Relaxed crystal structures

K2PtBr6 (Fm-3m), relaxed in PBE:
{"group": "Fm-3m", "cell": {"a": 10.576}, "sites": [["K", "8c", 0.25, 0.25, 0.25], ["Pt", "4a", 0, 0, 0], ["Br", "24e", 0.2365, 0, 0]]}

K2TiBr6 (P21/c), relaxed in PBE:
{"group": "P2_1/n", "cell": {"a": 7.509, "b": 7.939, "c": 10.477, "beta": 90.72}, "sites": [["Ti", "2a", 0, 0, 0], ["K", "4e", 0.9794, 0.5756, 0.2498], ["Br", "4e", 0.0751, 0.9909, 0.2353], ["Br", "4e", 0.2763, 0.1768, 0.9608], ["Br", "4e", 0.8222, 0.2681, 0.0352]]}

TiBr4 (P2/c), no spin, relaxed in PBE:
{"group": "P2/c", "cell": {"a": 7.218, "b": 8.582, "c": 6.398, "beta": 105.49}, "sites": [["Ti", "2e", 0, 0.1468, 0.25], ["Br", "4g", 0.2028, 0.0954, 0.9898], ["Br", "4g", 0.7749, 0.324, 0.0431]]}

KAuBr4 (I4/mcm), relaxed in PBE:
{"group": "I4/mcm", "cell": {"a": 7.985, "c": 13.837}, "sites": [["K", "4a", 0, 0, 0.25], ["Au", "4d", 0, 0.5, 0], ["Br", "16l", 0.157, 0.657, 0.1244]]}

Cs2KRhBr6 (P21/c), relaxed in PBE:
{"group": "P2_1/n", "cell": {"a": 8.113, "b": 7.985, "c": 11.404, "beta": 89.98}, "sites": [["Rh", "2a", 0, 0, 0], ["K", "2d", 0, 0, 0.5], ["Cs", "4e", 0.9977, 0.52, 0.2488], ["Br", "4e", 0.0391, 1.0065, 0.2191], ["Br", "4e", 0.2391, 0.1983, 0.9763], ["Br", "4e", 0.8051, 0.2444, 0.0155]]}

Cs2PtBr6 (Fm-3m), no spin, relaxed in PBE:
{"group": "Fm-3m", "cell": {"a": 11.058}, "sites": [["Cs", "8c", 0.25, 0.25, 0.25], ["Pt", "4a", 0, 0, 0], ["Br", "24e", 0.2269, 0, 0]]}

KOsNBr4 (P4/nmm), relaxed in PBE:
{"group": "P4/nmm", "origin": 2, "cell": {"a": 8.115, "c": 8.139}, "sites": [["K", "2a", 0.75, 0.25, 0], ["Os", "2c", 0.25, 0.25, 0.315], ["N", "2c", 0.25, 0.25, 0.5153], ["Br", "8j", 0.0401, 0.0401, 0.237]]}

KTlBr4 (I41/a), relaxed in PBE:
{"group": "I4_1/a", "origin": 2, "cell": {"a": 7.416, "c": 17.211}, "sites": [["Tl", "4a", 0, 0.25, 0.125], ["K", "4b", 0, 0.25, 0.625], ["Br", "16f", 0.1608, -0.0023, 0.2078]]}

K2OsO2Br4 (I4/mmm), relaxed in PBE:
{"group": "I4/mmm", "cell": {"a": 7.602, "c": 9.153}, "sites": [["Os", "2a", 0, 0, 0], ["K", "4d", 0, 0.5, 0.25], ["O", "4e", 0, 0, 0.1906], ["Br", "8h", 0.2398, 0.2398, 0]]}
